Relaxed point defects in Hg2Ta2O7 (Fd-3m)

Each is one defect in a periodic cell, named by the atoms that it adds and removes. Nearby atoms may have rearranged, and its site needn't be the most stable one. Unless it was free, the lattice is the bulk crystal's, which may come from another functional.

O in place of one Hg atom (Hg15O57Ta16, charge +1, atomic moments summing to 0.9 μB), loosely relaxed in r2SCAN:
88
Lattice="0 10.4817 0 -10.4817 0 0 0 0 10.4817" pbc="T T T"
Ta -7.81 2.559 0.051
Ta -5.194 5.181 0.067
O -1.384 9.234 0.634
O -6.286 3.659 0.921
O -7.169 1.061 1.216
O -3.778 1.179 1.169
O -3.706 4.529 1.234
O -9.303 6.643 1.189
O -3.987 8.578 1.236
O -0.622 1.368 1.292
O -1.877 6.617 1.275
O -9.238 9.727 1.251
O -5.871 6.353 1.507
O -8.937 3.228 1.551
O -1.066 4.007 1.999
O -6.654 8.91 2.003
Hg -8.069 5.359 2.423
Hg -5.128 2.526 2.536
Ta -5.109 7.848 2.535
Hg -2.582 0.007 2.604
Ta -2.521 5.263 2.612
Hg -0.071 7.899 2.606
Ta -7.896 10.363 2.589
Ta -10.431 2.557 2.673
O -3.73 6.655 3.247
O -9.28 1.056 3.32
O -6.65 0.705 3.843
O -3.25 3.967 3.843
O -1.345 1.945 3.905
O -1.108 5.864 3.895
O -8.513 8.932 3.858
O -4.669 9.191 3.89
O -1.386 9.167 3.946
O -6.502 4.617 3.981
O -6.358 6.862 4.135
O -9.562 3.659 4.204
O -4.097 1.448 4.356
O -5.903 5.61 4.595
O -8.985 6.36 4.62
Ta -5.313 0.036 5.17
Ta -2.683 2.687 5.193
Hg -0.108 0.012 5.273
Ta -10.417 5.18 5.289
Hg -2.632 7.849 5.277
Hg -7.95 2.519 5.357
Ta -7.952 7.858 5.377
O -6.597 9.193 5.828
O -1.352 3.936 5.872
O -6.136 1.445 6.392
O -2.021 1.307 6.46
O -3.974 3.259 6.513
O -0.575 6.539 6.521
O -9.247 8.574 6.513
O -4.015 9.962 6.471
O -9.322 1.177 6.709
O -3.774 6.728 6.712
O -9.255 4.528 6.783
O -7.246 6.653 6.758
O -6.646 3.962 7.242
O -1.373 9.166 7.172
Ta -2.656 0.037 7.824
Ta -5.288 2.681 7.801
Hg -2.671 5.255 7.816
Hg -7.884 0.007 7.904
Hg -0.059 2.595 7.885
Hg -5.213 7.849 7.852
Ta -0.057 7.857 7.873
Ta -7.871 5.26 7.963
O -4.028 1.302 8.467
O -9.215 6.612 8.62
O -1.356 0.722 9.131
O -6.581 1.941 9.144
O -4.619 3.932 9.137
O -1.379 3.933 9.107
O -1.364 7.171 9.127
O -9.854 9.237 9.101
O -6.541 9.169 9.101
O -3.316 9.17 9.116
O -8.491 4.004 9.422
O -6.597 5.864 9.383
O -9.191 1.365 9.867
O -3.966 6.538 9.91
Hg -5.212 0.017 10.374
Hg -2.602 2.595 10.426
Hg -0.063 5.22 10.424
Hg -7.883 7.898 10.415
Ta -2.619 7.863 10.428
Ta -0.027 0.018 10.458

O in place of one Hg atom (Hg15O57Ta16, charge -1, atomic moments summing to 0.9 μB), loosely relaxed in r2SCAN:
88
Lattice="0 10.4817 0 -10.4817 0 0 0 0 10.4817" pbc="T T T"
Hg -5.265 0.026 0.032
Hg -2.642 2.617 0.04
Hg -10.456 5.217 0.031
Hg -7.865 7.84 0.04
Ta -2.632 7.85 0.002
Ta -0.009 10.471 -0.001
O -6.567 3.915 0.602
O -1.322 9.158 0.652
O -7.222 1.288 1.281
O -0.719 1.298 1.285
O -9.193 3.259 1.281
O -3.948 4.564 1.31
O -5.917 6.534 1.31
O -1.922 6.526 1.275
O -3.954 8.56 1.277
O -9.183 9.762 1.285
O -3.962 1.348 1.357
O -9.132 6.519 1.357
O -1.314 3.931 1.888
O -6.549 9.168 1.888
Hg -2.635 0.02 2.596
Hg -5.298 2.625 2.619
Ta -0.026 2.617 2.607
Hg -7.857 5.182 2.619
Ta -2.643 5.242 2.639
Hg -10.46 7.846 2.596
Ta -5.239 7.838 2.64
Ta -7.864 10.455 2.606
O -9.173 1.308 3.244
O -3.903 6.578 3.225
O -6.739 3.742 3.746
O -1.229 9.252 3.807
O -6.535 0.585 3.905
O -1.296 1.903 3.933
O -9.897 3.946 3.905
O -3.212 3.885 3.892
O -1.339 5.973 3.935
O -6.595 7.269 3.893
O -4.507 9.141 3.937
O -8.579 9.185 3.933
O -3.93 1.293 4.578
O -9.188 6.551 4.578
Hg -10.441 0.04 5.203
Hg -7.859 2.624 5.177
Ta -2.638 2.63 5.239
Ta -0.019 5.247 5.239
Ta -7.852 7.844 5.239
Hg -2.468 8.015 5.239
Ta -5.234 10.462 5.239
O -4.543 5.94 5.782
O -1.305 3.916 5.948
O -6.566 9.177 5.948
O -5.887 1.295 6.534
O -1.92 1.268 6.533
O -9.121 1.36 6.511
O -9.187 4.594 6.535
O -0.77 6.568 6.52
O -9.214 8.561 6.533
O -3.915 9.711 6.522
O -3.879 3.23 6.6
O -7.251 6.602 6.6
O -3.934 6.548 6.836
O -1.351 9.13 7.147
O -6.58 3.901 7.243
Hg -7.875 0.031 7.84
Hg -10.45 2.607 7.84
Ta -5.242 2.638 7.835
Ta -7.844 5.24 7.835
Ta -2.63 0.007 7.861
Ta -10.475 7.851 7.86
Hg -2.51 5.148 7.962
Hg -5.333 7.973 7.962
O -3.964 1.257 8.549
O -9.225 6.517 8.548
O -1.34 7.166 9.146
O -3.316 9.143 9.147
O -1.323 0.637 9.153
O -6.559 1.898 9.155
O -1.256 3.838 9.222
O -8.584 3.923 9.155
O -4.542 3.908 9.178
O -6.574 5.94 9.178
O -9.844 9.158 9.153
O -6.643 9.225 9.222
O -9.194 1.286 9.759
O -3.944 6.538 9.783
Ta -7.871 2.61 10.449
Ta -5.244 5.237 10.479

O in place of one Ta atom (Hg16O57Ta15, charge +1, atomic moments summing to 1.8 μB), loosely relaxed in r2SCAN:
88
Lattice="0 10.4817 0 -10.4817 0 0 0 0 10.4817" pbc="T T T"
Hg -2.486 2.528 0.006
Hg -0.032 5.252 0.016
Ta -7.736 2.742 0.072
Ta -2.458 7.967 0.134
O -9.843 0.217 0.242
O -6.628 4.114 0.65
O -6.083 6.74 1.069
O -9.278 3.183 1.204
O -4.05 4.564 1.205
O -9.158 10.011 1.153
O -3.952 1.298 1.318
O -2.036 6.398 1.255
O -3.942 8.537 1.34
O -1.168 8.827 1.283
O -0.891 1.306 1.357
O -9.252 6.425 1.378
O -7.114 1.462 1.452
O -1.414 3.875 1.915
O -6.601 9.247 1.926
Hg -5.213 2.63 2.618
Ta -0.033 2.611 2.605
Ta -2.707 5.182 2.578
Ta -5.278 7.883 2.591
Hg -2.516 10.473 2.559
Hg -7.903 5.236 2.661
Hg -0.031 7.774 2.739
Ta -7.712 0.111 2.755
O -9.231 1.284 3.24
O -4.116 6.448 3.192
O -3.46 3.824 3.828
O -6.675 7.141 3.804
O -8.571 9.187 3.833
O -1.356 1.95 3.911
O -6.603 3.919 3.911
O -9.885 3.978 3.886
O -1.513 5.854 3.967
O -4.642 9.093 3.965
O -6.564 0.681 4.095
O -1.347 9.163 4.112
O -9.446 6.68 4.35
O -3.967 1.194 4.557
Ta -2.697 2.597 5.185
Hg -5.287 5.224 5.22
Ta -0.133 5.255 5.245
Ta -7.915 7.862 5.161
Hg -7.874 2.627 5.27
Hg -2.604 7.868 5.331
Hg -10.478 10.47 5.284
Ta -5.137 10.388 5.388
O -1.495 3.997 5.845
O -6.537 9.009 5.89
O -7.525 6.294 6.284
O -1.966 1.296 6.426
O -9.145 1.252 6.541
O -4.047 3.253 6.473
O -3.951 6.565 6.548
O -9.192 8.52 6.468
O -9.426 4.281 6.578
O -0.643 6.587 6.559
O -5.928 1.154 6.655
O -3.815 9.804 6.675
O -6.657 3.79 7.092
O -1.132 9.295 7.395
Hg -0.018 2.741 7.785
Ta -7.908 5.143 7.822
Ta -5.254 2.589 7.865
Hg -2.619 5.338 7.866
Hg -5.134 7.919 7.875
Hg -7.845 10.429 7.889
Ta -2.418 0.144 7.962
Ta -10.355 7.879 7.953
O -3.887 1.384 8.54
O -9.312 6.28 8.473
O -1.14 1.307 8.876
O -6.588 5.912 8.977
O -8.56 3.756 9.106
O -4.673 4.029 9.07
O -1.354 4.11 9.147
O -6.277 9.288 9.082
O -6.56 1.929 9.231
O -1.249 7.319 9.241
O -9.195 8.807 9.154
O -2.868 9.521 9.505
O -3.897 6.703 9.793
O -9.082 1.046 9.981
Ta -5.172 5.384 10.376
Hg -5.146 0.037 10.465
Hg -7.761 7.838 10.454

O in place of one Ta atom (Hg16O57Ta15, charge +3), loosely relaxed in r2SCAN:
88
Lattice="0 10.4817 0 -10.4817 0 0 0 0 10.4817" pbc="T T T"
Hg -5.18 0.058 0.009
Hg -10.448 5.421 0.003
O -9.748 0.072 0.114
Hg -1.653 2.603 0.051
Ta -7.812 2.775 0.057
Ta -2.486 7.908 0.123
O -6.771 4.188 0.652
O -9.442 3.095 1.096
O -6.144 6.779 1.077
O -9.123 9.969 1.105
O -2.047 6.326 1.22
O -4.173 4.596 1.258
O -1.126 8.741 1.283
O -4.07 1.176 1.446
O -1.046 1.217 1.418
O -7.203 1.499 1.438
O -3.926 8.475 1.359
O -9.293 6.587 1.47
O -1.518 3.746 1.774
O -6.568 9.271 1.934
Hg -5.21 2.597 2.61
Ta -2.807 5.183 2.581
Ta -5.293 7.907 2.601
Hg -2.637 10.427 2.597
Ta -7.678 0.127 2.742
Ta -0.022 2.579 2.705
Hg -7.876 5.274 2.696
Hg -0.076 7.764 2.766
O -9.24 1.264 3.222
O -4.128 6.438 3.22
O -3.391 3.794 3.846
O -9.926 4.04 3.766
O -6.686 7.154 3.803
O -8.567 9.225 3.828
O -6.557 3.901 3.907
O -1.504 5.818 3.883
O -1.297 1.94 3.997
O -4.608 9.082 3.987
O -1.322 9.072 4.041
O -6.514 0.675 4.078
O -9.47 6.738 4.316
O -3.9 1.181 4.612
Ta -0.147 5.283 5.246
Ta -7.899 7.913 5.164
Hg -7.794 2.601 5.255
Ta -2.682 2.604 5.255
Hg -5.303 5.205 5.254
Hg -2.659 7.818 5.294
Hg -0.002 10.44 5.288
Ta -5.117 10.414 5.399
O -1.459 4.019 5.881
O -6.529 9.051 5.897
O -7.473 6.373 6.297
O -9.317 4.396 6.402
O -9.027 1.186 6.47
O -1.906 1.311 6.506
O -4.009 3.267 6.524
O -0.698 6.641 6.505
O -9.2 8.521 6.479
O -3.992 6.553 6.555
O -5.878 1.181 6.654
O -3.787 9.787 6.712
O -6.637 3.811 7.094
O -1.049 9.415 7.508
Hg -10.39 2.678 7.65
Ta -7.913 5.156 7.768
Hg -7.796 10.439 7.845
Ta -5.254 2.609 7.923
Hg -2.682 5.317 7.893
Ta -10.393 7.889 7.934
Hg -5.191 7.905 7.875
Ta -2.51 0.158 8
O -9.359 6.258 8.442
O -3.913 1.378 8.569
O -1.204 1.403 8.979
O -8.613 3.733 9.024
O -6.64 5.94 8.979
O -4.694 4.068 9.082
O -6.332 9.314 9.085
O -6.576 1.975 9.248
O -1.331 4.19 9.196
O -1.328 7.275 9.17
O -9.237 8.705 9.235
O -2.866 9.501 9.539
O -3.961 6.716 9.799
O -9.025 0.938 9.884
Ta -5.228 5.385 10.379
Hg -7.744 7.809 10.424

O in place of one Ta atom (Hg16O57Ta15, charge -1), loosely relaxed in r2SCAN:
88
Lattice="0 10.4817 0 -10.4817 0 0 0 0 10.4817" pbc="T T T"
Ta -7.729 2.729 0.072
Hg -0.054 5.264 0.055
Ta -2.473 8.022 0.117
O -9.847 0.186 0.187
O -6.618 4.055 0.697
O -6.08 6.693 1.137
O -1.278 8.996 1.136
O -9.189 9.991 1.106
O -9.279 3.148 1.194
O -3.978 1.319 1.289
O -0.943 1.348 1.33
O -4.058 4.589 1.289
O -2.068 6.463 1.272
O -4.004 8.549 1.288
O -7.14 1.41 1.429
O -9.235 6.401 1.391
O -6.648 9.207 1.899
O -1.397 3.926 1.955
Hg -2.533 0.013 2.565
Hg -5.196 2.647 2.633
Ta -0.073 2.556 2.557
Ta -2.664 5.237 2.607
Hg -10.478 7.869 2.65
Ta -5.271 7.884 2.587
Ta -7.729 0.086 2.743
Hg -7.919 5.205 2.669
O -9.281 1.21 3.197
O -4.056 6.53 3.244
O -6.624 7.133 3.843
O -8.584 9.113 3.802
O -1.391 1.96 3.905
O -9.904 3.908 3.885
O -6.606 3.914 3.922
O -3.445 3.912 3.891
O -4.652 9.17 3.902
O -1.427 5.898 3.96
O -6.608 0.687 4.068
O -1.338 9.194 4.099
O -4.018 1.288 4.525
O -9.254 6.521 4.529
Ta -2.668 2.628 5.215
Hg -5.256 5.233 5.226
Ta -0.053 5.228 5.232
Ta -7.88 7.839 5.186
Hg -7.884 2.611 5.257
Hg -2.569 7.882 5.321
Hg -10.476 10.462 5.275
Ta -5.116 10.42 5.365
O -1.425 3.947 5.911
O -6.543 9.084 5.865
O -2.029 1.266 6.398
O -7.281 6.413 6.433
O -9.09 1.19 6.488
O -4.024 3.293 6.515
O -9.293 4.372 6.533
O -9.182 8.482 6.471
O -5.917 1.2 6.623
O -3.913 6.582 6.559
O -0.667 6.557 6.56
O -3.832 9.785 6.611
O -6.633 3.808 7.114
O -1.146 9.271 7.363
Ta -7.876 5.17 7.822
Hg -7.844 10.396 7.833
Ta -5.241 2.592 7.867
Hg -10.457 2.741 7.852
Hg -2.606 5.336 7.89
Ta -10.383 7.858 7.937
Hg -5.128 7.927 7.858
Ta -2.387 0.164 7.98
O -3.902 1.365 8.532
O -9.302 6.283 8.459
O -1.162 1.207 8.909
O -8.555 3.743 9.105
O -4.677 3.986 9.136
O -6.623 5.877 9.094
O -6.334 9.263 9.061
O -6.57 1.906 9.219
O -1.27 7.309 9.233
O -9.261 8.795 9.166
O -1.412 4.146 9.255
O -3.063 9.403 9.341
O -3.934 6.67 9.773
O -9.085 1.011 9.953
Hg -5.186 0.033 10.448
Ta -5.163 5.377 10.415
Hg -2.536 2.581 10.477
Hg -7.806 7.804 10.457

O in place of one Ta atom (Hg16O57Ta15, charge -3), loosely relaxed in r2SCAN:
88
Lattice="0 10.4817 0 -10.4817 0 0 0 0 10.4817" pbc="T T T"
Ta -2.624 7.86 0.047
Hg -2.579 2.652 0.076
Hg -7.878 7.949 0.077
O -6.602 3.841 0.564
O -10.23 0.253 0.845
O -7.354 1.134 1.113
O -9.309 3.151 1.149
O -3.969 4.428 1.249
O -2.004 6.319 1.175
O -4.187 8.451 1.152
O -1.624 8.895 1.237
O -4.094 1.297 1.316
O -9.183 6.419 1.316
O -6.022 6.451 1.279
O -0.653 0.992 1.679
O -9.491 9.81 1.66
O -1.392 3.759 1.907
O -6.738 9.048 1.892
Hg -5.284 2.635 2.576
Hg -7.853 5.212 2.585
Ta -2.639 5.192 2.584
Ta -5.292 7.83 2.581
Hg -0.059 7.863 2.614
Hg -2.628 10.442 2.613
Ta -7.788 0.064 2.682
Ta -10.407 2.695 2.693
O -3.998 6.472 3.178
O -8.999 1.465 3.311
O -6.4 0.652 3.81
O -4.585 9.124 3.842
O -6.562 3.919 3.878
O -3.348 3.886 3.899
O -9.803 4.057 3.852
O -1.344 5.885 3.858
O -6.586 7.115 3.906
O -1.228 2.001 3.974
O -8.479 9.235 3.958
O -1.312 9.152 4.188
O -3.798 1.218 4.499
O -9.242 6.651 4.514
Ta -2.605 2.618 5.233
Hg -5.248 5.239 5.235
Ta -7.86 7.875 5.234
Hg -7.843 2.638 5.265
Ta -0.036 5.358 5.307
Ta -5.118 10.438 5.294
Hg -0.001 10.474 5.254
Hg -2.575 7.908 5.391
O -1.317 3.989 5.872
O -6.485 9.162 5.855
O -9.183 1.283 6.381
O -5.901 1.335 6.392
O -9.158 4.58 6.44
O -3.939 3.338 6.478
O -7.138 6.556 6.496
O -3.83 9.806 6.546
O -1.941 1.382 6.578
O -3.903 6.584 6.574
O -0.665 6.654 6.559
O -9.112 8.539 6.553
O -6.578 3.913 7.047
O -1.112 9.382 7.393
Ta -5.25 2.63 7.817
Ta -7.852 5.247 7.831
Hg -0.04 2.58 7.887
Hg -2.606 5.326 7.902
Hg -5.168 7.885 7.906
Hg -7.924 10.472 7.902
Ta -2.493 0.129 8.038
Ta -10.361 8.007 8.027
O -4.071 1.24 8.396
O -9.21 6.456 8.425
O -6.525 1.967 9.085
O -4.56 3.924 9.089
O -8.497 4.002 9.131
O -1.257 4.125 9.101
O -6.519 5.915 9.091
O -6.382 9.229 9.108
O -1.244 7.321 9.238
O -3.18 9.213 9.217
O -1.567 1.117 9.302
O -9.106 1.447 9.26
O -9.371 8.985 9.258
O -3.952 6.502 9.811
Ta -7.993 2.496 10.327
Hg -5.237 0.029 10.449
Hg -10.453 5.261 10.446
Ta -5.294 5.18 10.464

O in place of one Ta atom (Hg16O57Ta15, charge -5), loosely relaxed in r2SCAN:
88
Lattice="0 10.4817 0 -10.4817 0 0 0 0 10.4817" pbc="T T T"
Ta -2.535 7.946 0.08
O -1.124 9.344 0.158
O -6.529 3.961 0.639
O -7.247 1.274 1.261
O -4.091 1.362 1.278
O -9.216 3.229 1.254
O -3.906 4.586 1.288
O -9.12 6.387 1.274
O -1.929 6.508 1.263
O -5.903 6.588 1.283
O -3.966 8.556 1.269
O -1.052 1.398 1.447
O -9.073 9.431 1.443
O -1.45 9.022 1.536
O -1.266 4.015 1.98
O -6.458 9.227 1.986
Ta -0.061 2.53 2.526
Ta -7.948 10.422 2.527
Hg -5.33 2.615 2.567
Hg -7.867 5.151 2.565
Ta -2.598 5.251 2.614
Ta -5.229 7.884 2.613
Hg -2.643 0.128 2.723
Hg -10.347 7.837 2.724
O -9.222 1.261 3.226
O -3.892 6.591 3.294
O -6.585 0.67 3.934
O -9.818 3.898 3.925
O -6.553 3.93 3.895
O -3.33 3.966 3.921
O -1.295 5.944 3.934
O -6.517 7.155 3.92
O -4.539 9.187 3.942
O -1.291 2.021 4
O -8.461 9.194 4
O -1.291 9.199 4.22
O -3.953 1.344 4.483
O -9.14 6.533 4.475
Ta -5.26 0.023 5.233
Hg -7.889 2.591 5.159
Ta -10.458 5.221 5.23
Hg -5.221 5.261 5.228
Ta -7.838 7.865 5.249
Hg -10.473 0.011 5.305
Ta -2.617 2.644 5.25
Hg -2.582 7.902 5.346
O -1.317 3.958 5.94
O -6.527 9.166 5.944
O -9.173 1.31 6.444
O -5.943 1.345 6.524
O -2.039 1.281 6.454
O -3.94 3.359 6.526
O -9.134 4.541 6.514
O -7.127 6.54 6.523
O -0.612 6.556 6.532
O -9.204 8.442 6.45
O -3.928 9.873 6.54
O -3.899 6.585 6.554
O -6.551 3.931 7.118
O -1.249 9.234 7.312
Ta -2.574 0.05 7.938
Ta -5.232 2.645 7.855
Ta -7.837 5.248 7.854
Hg -2.568 5.345 7.924
Ta -10.434 7.905 7.934
Hg -5.134 7.916 7.926
Hg -7.94 10.479 7.95
Hg -10.48 2.538 7.953
O -4.023 1.296 8.494
O -9.197 6.45 8.488
O -1.447 1.078 9.01
O -9.4 9.026 9.006
O -4.519 3.991 9.122
O -6.5 5.968 9.124
O -6.472 2.026 9.191
O -8.46 4.001 9.183
O -1.272 4.055 9.19
O -1.304 7.169 9.153
O -6.422 9.211 9.191
O -3.31 9.186 9.161
O -9.059 1.411 9.48
O -3.882 6.605 9.816
Ta -7.938 2.542 10.411
Hg -5.235 0.026 10.474
Hg -2.517 2.525 10.479
Hg -10.457 5.243 10.472
Ta -5.223 5.261 10.466
Hg -7.952 7.96 10.476

O in place of one Ta atom (Hg16O57Ta15, charge +2, atomic moments summing to 0.9 μB), loosely relaxed in r2SCAN:
88
Lattice="0 10.4817 0 -10.4817 0 0 0 0 10.4817" pbc="T T T"
Hg -5.19 0.052 0.009
Hg -10.444 5.396 0.009
O -9.749 0.069 0.105
Hg -1.654 2.602 0.055
Ta -7.817 2.754 0.053
Ta -2.473 7.937 0.125
O -6.751 4.147 0.639
O -9.443 3.069 1.102
O -6.121 6.762 1.099
O -9.119 9.95 1.092
O -2.059 6.331 1.207
O -1.149 8.77 1.234
O -4.171 4.591 1.277
O -4.074 1.166 1.447
O -1.076 1.216 1.428
O -7.215 1.479 1.433
O -9.21 6.465 1.426
O -3.933 8.477 1.35
O -1.519 3.746 1.782
O -6.578 9.258 1.929
Hg -5.206 2.597 2.608
Ta -2.792 5.2 2.576
Ta -5.289 7.902 2.598
Hg -2.65 10.436 2.633
Ta -7.697 0.113 2.734
Ta -0.029 2.565 2.706
Hg -7.868 5.234 2.685
Hg -0.034 7.781 2.746
O -9.263 1.234 3.223
O -4.096 6.465 3.233
O -9.929 4.008 3.781
O -6.654 7.148 3.825
O -8.56 9.193 3.821
O -3.401 3.827 3.862
O -6.56 3.9 3.905
O -1.47 5.816 3.866
O -1.322 1.958 3.995
O -4.628 9.115 3.971
O -6.539 0.682 4.069
O -1.388 9.159 4.087
O -9.403 6.684 4.377
O -3.928 1.221 4.623
Ta -0.122 5.304 5.235
Ta -7.894 7.885 5.173
Hg -7.802 2.603 5.259
Ta -2.682 2.634 5.26
Hg -5.297 5.217 5.251
Hg -2.653 7.855 5.3
Hg -0.018 10.438 5.289
Ta -5.133 10.429 5.389
O -1.446 4.022 5.896
O -6.537 9.07 5.896
O -7.4 6.391 6.342
O -9.297 4.411 6.4
O -9.045 1.18 6.458
O -1.928 1.329 6.51
O -4.015 3.295 6.533
O -3.977 6.577 6.549
O -0.71 6.642 6.502
O -9.195 8.511 6.48
O -5.893 1.197 6.648
O -3.802 9.809 6.701
O -6.639 3.813 7.094
O -1.054 9.424 7.512
Hg -10.401 2.687 7.643
Ta -7.906 5.16 7.779
Hg -7.796 10.431 7.832
Ta -5.256 2.618 7.921
Hg -2.666 5.342 7.895
Ta -10.399 7.892 7.931
Hg -5.179 7.909 7.874
Ta -2.52 0.164 7.988
O -9.355 6.266 8.415
O -3.919 1.384 8.571
O -1.211 1.396 8.984
O -8.62 3.73 9.025
O -6.65 5.925 9.016
O -4.691 4.061 9.09
O -6.329 9.307 9.077
O -6.582 1.965 9.237
O -1.328 4.194 9.2
O -1.33 7.272 9.163
O -9.241 8.699 9.231
O -2.922 9.483 9.495
O -3.959 6.7 9.789
O -9.014 0.927 9.867
Ta -5.217 5.385 10.389
Hg -7.75 7.8 10.438

O in place of one Ta atom (Hg16O57Ta15, charge +4, atomic moments summing to 2.7 μB), loosely relaxed in r2SCAN:
88
Lattice="0 10.4817 0 -10.4817 0 0 0 0 10.4817" pbc="T T T"
Hg -5.167 0.056 0.028
Hg -1.633 2.609 0.027
Ta -7.772 2.82 0.078
Ta -2.459 7.957 0.134
O -9.729 0.106 0.153
O -6.758 4.249 0.642
O -6.121 6.827 1.039
O -9.403 3.069 1.126
O -9.082 9.99 1.119
O -4.161 4.579 1.199
O -2.061 6.336 1.213
O -9.153 6.549 1.326
O -1.137 8.794 1.267
O -1.033 1.213 1.385
O -3.905 8.518 1.382
O -4.032 1.209 1.458
O -7.021 1.646 1.607
O -1.49 3.75 1.756
O -6.549 9.318 1.928
Ta -2.815 5.183 2.525
Hg -5.237 2.603 2.628
Ta -5.286 7.914 2.593
Hg -2.598 10.428 2.622
Ta -0.02 2.577 2.707
Hg -7.86 5.28 2.681
Hg -0.037 7.795 2.74
Ta -7.671 0.118 2.806
O -9.263 1.223 3.187
O -4.133 6.429 3.181
O -3.549 3.676 3.714
O -9.902 3.999 3.8
O -6.692 7.147 3.773
O -8.531 9.202 3.828
O -6.581 3.915 3.938
O -1.536 5.739 3.865
O -1.343 1.946 3.956
O -4.65 9.059 4.022
O -1.38 9.134 4.111
O -6.553 0.658 4.169
O -9.461 6.683 4.323
O -3.948 1.143 4.626
Ta -2.713 2.582 5.239
Hg -5.286 5.204 5.248
Ta -0.156 5.286 5.221
Ta -7.891 7.855 5.165
Hg -7.822 2.608 5.269
Hg -2.667 7.825 5.288
Hg -0.016 10.431 5.294
Ta -5.136 10.377 5.439
O -1.529 4.02 5.825
O -6.537 8.985 5.945
O -7.467 6.312 6.273
O -9.056 1.182 6.444
O -9.222 8.496 6.437
O -1.968 1.315 6.482
O -4.073 3.235 6.487
O -9.393 4.387 6.46
O -3.971 6.533 6.527
O -0.713 6.635 6.505
O -5.917 1.109 6.737
O -3.802 9.765 6.756
O -6.686 3.762 7.12
O -1.038 9.436 7.533
Hg -10.418 2.693 7.625
Ta -7.91 5.148 7.778
Hg -7.835 10.417 7.844
Ta -5.262 2.593 7.929
Hg -2.679 5.311 7.878
Ta -10.397 7.876 7.898
Hg -5.178 7.879 7.882
Ta -2.513 0.158 8.003
O -9.335 6.298 8.441
O -3.894 1.404 8.602
O -6.63 5.962 8.947
O -1.174 1.41 8.952
O -4.713 4.092 9.039
O -8.593 3.758 9.078
O -9.144 8.793 9.128
O -1.334 4.206 9.191
O -1.272 7.324 9.204
O -6.356 9.252 9.164
O -6.563 1.947 9.307
O -2.911 9.515 9.532
O -3.936 6.743 9.782
O -9.013 0.981 9.954
Ta -5.208 5.414 10.346
Hg -7.749 7.833 10.412
Hg -10.443 5.416 10.463

O in place of one Ta atom (Hg16O57Ta15, charge -2, atomic moments summing to 0.9 μB), loosely relaxed in r2SCAN:
88
Lattice="0 10.4817 0 -10.4817 0 0 0 0 10.4817" pbc="T T T"
Hg -2.603 2.682 0.039
Hg -7.824 7.902 0.037
Ta -2.61 7.876 0.075
O -6.579 3.872 0.583
O -10.317 0.166 0.711
O -7.328 1.172 1.168
O -9.279 3.173 1.193
O -3.944 4.432 1.221
O -1.987 6.343 1.202
O -6.027 6.49 1.249
O -4.157 8.476 1.191
O -4.051 1.289 1.334
O -9.191 6.458 1.332
O -1.587 8.927 1.275
O -0.587 1.01 1.456
O -9.483 9.879 1.457
O -1.379 3.758 1.901
O -6.736 9.069 1.893
Hg -5.266 2.639 2.578
Hg -7.847 5.226 2.583
Ta -2.636 5.186 2.59
Ta -5.295 7.834 2.592
Hg -0.072 7.832 2.641
Hg -2.657 10.418 2.64
Ta -7.767 0.062 2.715
Ta -10.405 2.717 2.725
O -4.018 6.452 3.174
O -9.063 1.406 3.313
O -6.428 0.668 3.842
O -1.271 1.925 3.894
O -6.566 3.916 3.877
O -3.351 3.863 3.875
O -9.794 4.038 3.871
O -1.353 5.87 3.876
O -6.61 7.118 3.888
O -4.606 9.115 3.873
O -8.554 9.198 3.889
O -1.31 9.154 4.177
O -3.829 1.196 4.499
O -9.267 6.631 4.512
Ta -2.609 2.599 5.22
Hg -5.249 5.234 5.231
Ta -7.882 7.872 5.225
Hg -10.478 0 5.276
Hg -7.841 2.64 5.27
Ta -0.051 5.361 5.339
Ta -5.12 10.428 5.331
Hg -2.582 7.901 5.377
O -1.316 3.949 5.838
O -6.532 9.168 5.836
O -9.178 1.304 6.437
O -5.918 1.318 6.422
O -1.944 1.349 6.545
O -3.945 3.305 6.453
O -9.175 4.566 6.456
O -7.173 6.55 6.474
O -9.141 8.539 6.534
O -3.905 6.579 6.571
O -0.692 6.639 6.589
O -3.846 9.786 6.583
O -6.578 3.912 7.045
O -1.121 9.371 7.399
Ta -5.249 2.634 7.822
Ta -7.851 5.243 7.832
Hg -7.911 0.007 7.922
Hg -0.009 2.582 7.917
Hg -2.601 5.328 7.9
Hg -5.162 7.883 7.904
Ta -2.482 0.143 8.048
Ta -10.345 8.017 8.044
O -4.056 1.259 8.413
O -9.205 6.458 8.432
O -6.521 1.978 9.103
O -8.495 3.989 9.133
O -4.551 3.954 9.066
O -1.249 4.125 9.099
O -6.51 5.924 9.076
O -6.376 9.227 9.111
O -1.54 1.152 9.284
O -1.231 7.341 9.266
O -9.343 8.99 9.259
O -3.155 9.24 9.255
O -9.106 1.415 9.374
O -3.933 6.537 9.827
Ta -7.967 2.518 10.365
Hg -5.224 0.027 10.458
Ta -5.276 5.2 10.459
Hg -10.451 5.27 10.455
